Relaxed structures: I4/mcm KN3(001) on Pn-3m Cu2O(110)

2 cells of KN3(001) on 3 of Cu2O(110), with [010] along [1-10]; the film is strained by +5.0% and −1.0% in the plane and −1.5% along its normal. The learned potential PET-MAD placed the film on the substrate, for up to three pairs of terminations. DFT then relaxed up to 6 Å on each side of the interface, with the rest of the substrate held and the rest of the film rigid, and the same atoms of each slab alone.

The interface (96 Cu, 24 K, 72 N and 48 O atoms), relaxed in r2SCAN+rVV10:
240
Lattice="0 5.996 0 -12.7194 0 0 0 0 57.6" pbc="T T F"
Cu -10.902 3.002 6.719
Cu -6.662 3.002 6.719
Cu -2.422 3.002 6.719
O -10.474 0.005 7.402
O -6.235 0.005 7.402
O -1.995 0.005 7.402
O -12.67 3.002 7.372
O -8.43 3.002 7.372
O -4.191 3.002 7.372
Cu -9.356 1.411 7.53
Cu -5.117 1.411 7.53
Cu -0.877 1.411 7.53
Cu -9.355 4.595 7.535
Cu -5.115 4.595 7.535
Cu -0.875 4.595 7.535
Cu -11.576 0.005 8.849
Cu -7.337 0.005 8.849
Cu -3.097 0.005 8.849
Cu -11.796 2.997 9.035
Cu -7.556 2.997 9.035
Cu -3.316 2.997 9.035
O -12.669 0.005 10.348
O -8.429 0.005 10.348
O -4.189 0.005 10.348
Cu -9.479 1.518 10.392
Cu -5.24 1.518 10.392
Cu -1 1.518 10.392
O -10.566 3.004 10.415
O -6.327 3.004 10.415
O -2.087 3.004 10.415
Cu -9.476 4.486 10.386
Cu -5.236 4.486 10.386
Cu -0.996 4.486 10.386
Cu -11.659 0 11.87
Cu -7.42 0 11.87
Cu -3.18 0 11.87
Cu -11.659 2.998 11.87
Cu -7.42 2.998 11.87
Cu -3.18 2.998 11.87
O -10.6 0 13.369
O -6.36 0 13.369
O -2.12 0 13.369
Cu -9.54 1.499 13.369
Cu -5.3 1.499 13.369
Cu -1.06 1.499 13.369
O -8.48 2.998 13.369
O -4.24 2.998 13.369
O 0 2.998 13.369
Cu -9.54 4.497 13.369
Cu -5.3 4.497 13.369
Cu -1.06 4.497 13.369
Cu -11.659 0 14.868
Cu -7.42 0 14.868
Cu -3.18 0 14.868
Cu -11.659 2.998 14.868
Cu -7.42 2.998 14.868
Cu -3.18 2.998 14.868
O -8.48 0 16.367
O -4.24 0 16.367
O 0 0 16.367
Cu -9.54 1.499 16.367
Cu -5.3 1.499 16.367
Cu -1.06 1.499 16.367
O -10.6 2.998 16.367
O -6.36 2.998 16.367
O -2.12 2.998 16.367
Cu -9.54 4.497 16.367
Cu -5.3 4.497 16.367
Cu -1.06 4.497 16.367
Cu -11.659 0 17.866
Cu -7.42 0 17.866
Cu -3.18 0 17.866
Cu -11.659 2.998 17.866
Cu -7.42 2.998 17.866
Cu -3.18 2.998 17.866
O -10.6 0 19.365
O -6.36 0 19.365
O -2.12 0 19.365
Cu -9.54 1.499 19.365
Cu -5.3 1.499 19.365
Cu -1.06 1.499 19.365
O -8.48 2.998 19.365
O -4.24 2.998 19.365
O 0 2.998 19.365
Cu -9.54 4.497 19.365
Cu -5.3 4.497 19.365
Cu -1.06 4.497 19.365
Cu -11.659 0 20.864
Cu -7.42 0 20.864
Cu -3.18 0 20.864
Cu -11.659 2.998 20.864
Cu -7.42 2.998 20.864
Cu -3.18 2.998 20.864
O -8.48 0 22.363
O -4.24 0 22.363
O 0 0 22.363
Cu -9.54 1.499 22.363
Cu -5.3 1.499 22.363
Cu -1.06 1.499 22.363
O -10.6 2.998 22.363
O -6.36 2.998 22.363
O -2.12 2.998 22.363
Cu -9.54 4.497 22.363
Cu -5.3 4.497 22.363
Cu -1.06 4.497 22.363
Cu -11.659 0 23.862
Cu -7.42 0 23.862
Cu -3.18 0 23.862
Cu -11.659 2.998 23.862
Cu -7.42 2.998 23.862
Cu -3.18 2.998 23.862
O -10.51 0.005 25.281
Cu -9.47 1.512 25.347
Cu -5.274 1.491 25.323
Cu -1.007 1.49 25.321
Cu -9.465 4.5 25.324
Cu -5.279 4.477 25.327
Cu -1.02 4.464 25.317
O -2.064 5.979 25.312
O -12.654 2.981 25.404
O -8.416 3.007 25.398
O -4.183 2.985 25.403
O -6.358 5.983 25.351
Cu -11.71 5.949 26.659
Cu -3.29 5.903 26.682
Cu -7.545 5.978 26.789
Cu -11.696 2.992 26.995
Cu -7.5 3.007 27
Cu -3.191 3.053 26.988
Cu -5.648 1.457 28.048
O -0.251 5.929 28
Cu -1.064 1.588 28.142
O -4.495 5.961 28.064
Cu -9.687 1.545 28.182
Cu -5.462 4.388 28.152
Cu -1.249 4.399 28.189
Cu -9.732 4.491 28.302
O -8.647 5.991 28.304
O -6.538 2.971 28.548
O -2.255 2.935 28.643
O -10.749 3.002 28.556
Cu -3.341 1.323 28.847
Cu -11.69 0.105 29.301
Cu -7.152 5.844 29.409
N -5.855 5.753 30.782
N -4.843 0.37 30.879
N -3.822 0.96 30.872
N -10.989 0.444 30.986
N -10.052 1.179 31.069
N -9.15 1.903 31.155
K -1.134 0.732 31.888
K -4.383 3.553 31.908
K -10.784 3.892 31.967
K -7.45 0.672 32.711
N -1.961 2.848 33.673
N -1.142 3.693 33.68
N -0.323 4.54 33.681
N -4.23 0.635 33.909
N -11.525 1.563 33.931
N -3.399 5.801 33.856
N -10.69 0.736 33.985
N -5.06 1.47 33.952
N -9.857 5.901 34.029
N -6.545 4.443 34.088
N -8.291 2.873 34.249
N -7.42 3.657 34.169
K -1.102 0.679 35.562
K -10.661 3.676 35.636
K -4.227 3.663 35.603
K -7.449 0.646 35.813
N -10.633 0.666 37.358
N -4.273 0.666 37.358
N -9.774 1.479 37.357
N -3.415 1.479 37.357
N -6.591 2.874 37.353
N -0.231 2.874 37.353
N -7.452 3.664 37.359
N -1.092 3.664 37.359
N -8.313 4.454 37.362
N -1.954 4.454 37.362
N -11.491 5.848 37.358
N -5.131 5.848 37.358
K -7.453 0.669 39.057
K -1.093 0.669 39.057
K -10.634 3.661 39.06
K -4.274 3.661 39.06
N -10.631 0.666 40.76
N -4.272 0.666 40.76
N -11.493 1.456 40.764
N -5.133 1.456 40.764
N -8.311 2.85 40.76
N -1.951 2.85 40.76
N -7.453 3.664 40.76
N -1.093 3.664 40.76
N -6.595 4.477 40.759
N -0.235 4.477 40.759
N -9.77 5.872 40.755
N -3.411 5.872 40.755
K -7.454 0.663 42.462
K -1.095 0.663 42.462
K -10.633 3.667 42.459
K -4.273 3.667 42.459
N -10.633 0.666 44.162
N -4.273 0.666 44.162
N -9.774 1.479 44.161
N -3.415 1.479 44.161
N -6.591 2.874 44.157
N -0.231 2.874 44.157
N -7.452 3.664 44.162
N -1.092 3.664 44.162
N -8.313 4.454 44.166
N -1.954 4.454 44.166
N -11.491 5.848 44.162
N -5.131 5.848 44.162
K -7.456 0.672 45.878
K -1.096 0.672 45.878
K -10.633 3.668 45.88
K -4.273 3.668 45.88
N -10.632 0.669 47.573
N -4.272 0.669 47.573
N -11.482 1.482 47.573
N -5.122 1.482 47.573
N -8.3 2.844 47.644
N -1.94 2.844 47.644
N -7.458 3.664 47.647
N -1.098 3.664 47.647
N -6.615 4.482 47.649
N -0.256 4.482 47.649
N -9.785 5.85 47.588
N -3.425 5.85 47.588
K -7.465 0.664 49.341
K -1.105 0.664 49.341
K -10.635 3.667 49.363
K -4.276 3.667 49.363
N -6.559 2.897 50.708
N -0.199 2.897 50.708
N -7.453 3.662 50.719
N -1.093 3.662 50.719
N -8.35 4.424 50.725
N -1.991 4.424 50.725

The strained slab of I4/mcm KN3(001) alone (24 K and 72 N atoms), relaxed in r2SCAN+rVV10:
96
Lattice="0 5.996 0 -12.7194 0 0 0 0 33.6" pbc="T T F"
N -10.616 0.648 6.868
N -4.256 0.648 6.868
N -9.716 1.407 6.872
N -3.356 1.407 6.872
N -11.515 5.886 6.874
N -5.156 5.886 6.874
K -7.438 0.644 8.194
K -1.079 0.644 8.194
K -10.622 3.643 8.207
K -4.263 3.643 8.207
N -11.469 1.456 9.95
N -5.109 1.456 9.95
N -9.768 5.826 9.949
N -3.409 5.826 9.949
N -10.618 0.643 9.95
N -4.259 0.643 9.95
N -8.296 2.831 9.98
N -1.936 2.831 9.98
N -7.441 3.641 9.984
N -1.082 3.641 9.984
N -6.587 4.451 9.979
N -0.227 4.451 9.979
K -7.439 0.643 11.675
K -1.08 0.643 11.675
K -10.619 3.642 11.673
K -4.26 3.642 11.673
N -10.619 0.643 13.396
N -4.26 0.643 13.396
N -9.761 1.456 13.396
N -3.401 1.456 13.396
N -6.577 2.851 13.392
N -0.217 2.851 13.392
N -7.438 3.641 13.397
N -1.078 3.641 13.397
N -8.299 4.43 13.401
N -1.94 4.43 13.401
N -11.477 5.825 13.397
N -5.117 5.825 13.397
K -7.439 0.645 15.096
K -1.079 0.645 15.096
K -10.62 3.638 15.099
K -4.261 3.638 15.099
N -10.617 0.643 16.799
N -4.258 0.643 16.799
N -11.479 1.432 16.803
N -5.12 1.432 16.803
N -8.297 2.827 16.799
N -1.938 2.827 16.799
N -7.439 3.641 16.799
N -1.08 3.641 16.799
N -6.581 4.454 16.798
N -0.221 4.454 16.798
N -9.757 5.849 16.794
N -3.397 5.849 16.794
K -7.44 0.64 18.501
K -1.081 0.64 18.501
K -10.619 3.643 18.498
K -4.259 3.643 18.498
N -10.619 0.643 20.2
N -4.26 0.643 20.2
N -9.761 1.456 20.2
N -3.401 1.456 20.2
N -6.577 2.851 20.196
N -0.217 2.851 20.196
N -7.438 3.641 20.201
N -1.078 3.641 20.201
N -8.299 4.43 20.205
N -1.94 4.43 20.205
N -11.477 5.825 20.201
N -5.117 5.825 20.201
K -7.442 0.648 21.916
K -1.083 0.648 21.916
K -10.619 3.645 21.919
K -4.259 3.645 21.919
N -10.618 0.646 23.612
N -4.258 0.646 23.612
N -11.468 1.458 23.612
N -5.108 1.458 23.612
N -9.771 5.827 23.627
N -3.411 5.827 23.627
N -8.286 2.821 23.683
N -1.927 2.821 23.683
N -7.444 3.64 23.686
N -1.085 3.64 23.686
N -6.601 4.459 23.688
N -0.242 4.459 23.688
K -7.451 0.641 25.38
K -1.092 0.641 25.38
K -10.621 3.644 25.402
K -4.262 3.644 25.402
N -6.545 2.874 26.747
N -0.185 2.874 26.747
N -7.439 3.639 26.758
N -1.079 3.639 26.758
N -8.336 4.4 26.764
N -1.977 4.4 26.764
